Relaxed structures from a DFT study of the reaction SiH2CH3* → SiH2* + CH3* (decomposition of an adsorbed fragment; the group's CH3 moves to a surface Ge atom that is two bonds from its site, and its Si atom bonds to a surface Ge atom that is two bonds from its site) at the two atoms of one dimer (Ge-SiH2CH3 and Ge-H) on otherwise clean Si(001)-2×1, with its top layer of Ge

They can include metastable forms and reference structures, such as a clean host or a free molecule. Learned potentials proposed many of the starting structures, and made any amorphous part.

A slab (CGe16H38Si97), relaxed in r2SCAN+rVV10 with the first 64 atoms held:
152
Lattice="15.3748 0 0 0 15.3748 0 0 0 25" pbc="T T F"
H 1.922 0.789 6
H 5.766 0.789 6
H 9.609 0.789 6
H 13.453 0.789 6
H 1.922 3.055 6
H 5.766 3.055 6
H 9.609 3.055 6
H 13.453 3.055 6
H 1.922 4.633 6
H 5.766 4.633 6
H 9.609 4.633 6
H 13.453 4.633 6
H 1.922 6.899 6
H 5.766 6.899 6
H 9.609 6.899 6
H 13.453 6.899 6
H 1.922 8.476 6
H 5.766 8.476 6
H 9.609 8.476 6
H 13.453 8.476 6
H 1.922 10.742 6
H 5.766 10.742 6
H 9.609 10.742 6
H 13.453 10.742 6
H 1.922 12.32 6
H 5.766 12.32 6
H 9.609 12.32 6
H 13.453 12.32 6
H 1.922 14.586 6
H 5.766 14.586 6
H 9.609 14.586 6
H 13.453 14.586 6
Si 1.922 1.922 6.968
Si 5.766 1.922 6.968
Si 9.609 1.922 6.968
Si 13.453 1.922 6.968
Si 1.922 5.766 6.968
Si 5.766 5.766 6.968
Si 9.609 5.766 6.968
Si 13.453 5.766 6.968
Si 1.922 9.609 6.968
Si 5.766 9.609 6.968
Si 9.609 9.609 6.968
Si 13.453 9.609 6.968
Si 1.922 13.453 6.968
Si 5.766 13.453 6.968
Si 9.609 13.453 6.968
Si 13.453 13.453 6.968
Si 0 1.922 8.327
Si 3.844 1.922 8.327
Si 7.687 1.922 8.327
Si 11.531 1.922 8.327
Si 0 5.766 8.327
Si 3.844 5.766 8.327
Si 7.687 5.766 8.327
Si 11.531 5.766 8.327
Si 0 9.609 8.327
Si 3.844 9.609 8.327
Si 7.687 9.609 8.327
Si 11.531 9.609 8.327
Si 0 13.453 8.327
Si 3.844 13.453 8.327
Si 7.687 13.453 8.327
Si 11.531 13.453 8.327
Si 3.866 0.004 9.705
Si 7.645 0.003 9.697
Si 11.519 0.005 9.704
Si 15.311 0.002 9.692
Si 3.892 3.84 9.683
Si 7.68 3.836 9.675
Si 11.583 3.826 9.662
Si 15.357 3.843 9.686
Si 3.885 7.693 9.668
Si 7.659 7.691 9.676
Si 11.566 7.703 9.66
Si 15.336 7.689 9.681
Si 3.891 11.525 9.694
Si 7.669 11.531 9.681
Si 11.542 11.527 9.693
Si 15.337 11.53 9.688
Si 9.646 3.797 10.933
Si 1.928 7.687 10.937
Si 9.624 7.711 10.93
Si 1.887 0.005 10.975
Si 9.57 0.031 11.022
Si 1.938 3.844 10.971
Si 1.923 11.538 10.964
Si 9.595 11.515 11.002
Si 13.414 0.006 11.134
Si 5.789 3.819 11.101
Si 13.466 3.824 11.102
Si 5.763 7.693 11.104
Si 13.442 7.691 11.105
Si 5.797 11.533 11.127
Si 13.443 11.541 11.118
Si 5.759 0.017 11.15
Si 9.748 5.754 12.141
Si 1.922 1.927 12.327
Si 2.026 5.79 12.293
Si 1.978 9.594 12.28
Si 9.594 9.582 12.338
Si 1.92 13.453 12.318
Si 9.599 13.45 12.316
Si 9.559 1.954 12.384
Si 5.802 5.751 12.448
Si 13.406 1.928 12.538
Si 13.391 5.755 12.468
Si 5.785 9.607 12.522
Si 13.354 9.613 12.501
Si 5.789 13.454 12.527
Si 13.417 13.454 12.529
Si 5.82 1.94 12.568
Si 7.901 5.734 13.475
Si 0.039 5.704 13.683
Si 0.017 9.635 13.705
Si 0.042 1.774 13.805
Si 3.795 2.054 13.798
Si 11.427 2.1 13.847
Si 11.425 5.647 13.765
Si 3.846 5.667 13.792
Si 3.785 9.714 13.779
Si 11.383 9.678 13.843
Si 3.785 13.339 13.793
Si 11.428 13.345 13.821
Si 0.048 13.587 13.8
Si 7.77 13.591 13.829
Si 7.778 1.939 13.941
Si 7.744 9.493 13.872
Ge 2.925 0.012 14.612
Ge 10.575 0.039 14.62
Ge 1.048 3.755 14.621
Ge 0.938 7.663 14.6
Ge 1.028 11.594 14.617
Ge 8.66 11.552 14.67
Ge 8.46 4.015 15.043
Ge 10.891 7.63 14.978
Ge 3.413 7.691 14.996
Ge 8.393 7.467 15.05
Ge 8.21 0.027 15.425
Ge 3.416 3.861 15.405
Ge 11.006 3.917 15.428
Ge 3.396 11.524 15.395
Ge 11.04 11.527 15.422
Ge 0.535 15.368 15.4
H 6.017 5.76 16.304
H 11.421 7.596 16.424
Si 7.497 5.716 16.511
C 3.786 7.756 16.921
H 4.85 7.95 17.053
H 3.536 6.803 17.385
H 3.216 8.561 17.382
H 7.741 5.778 17.983
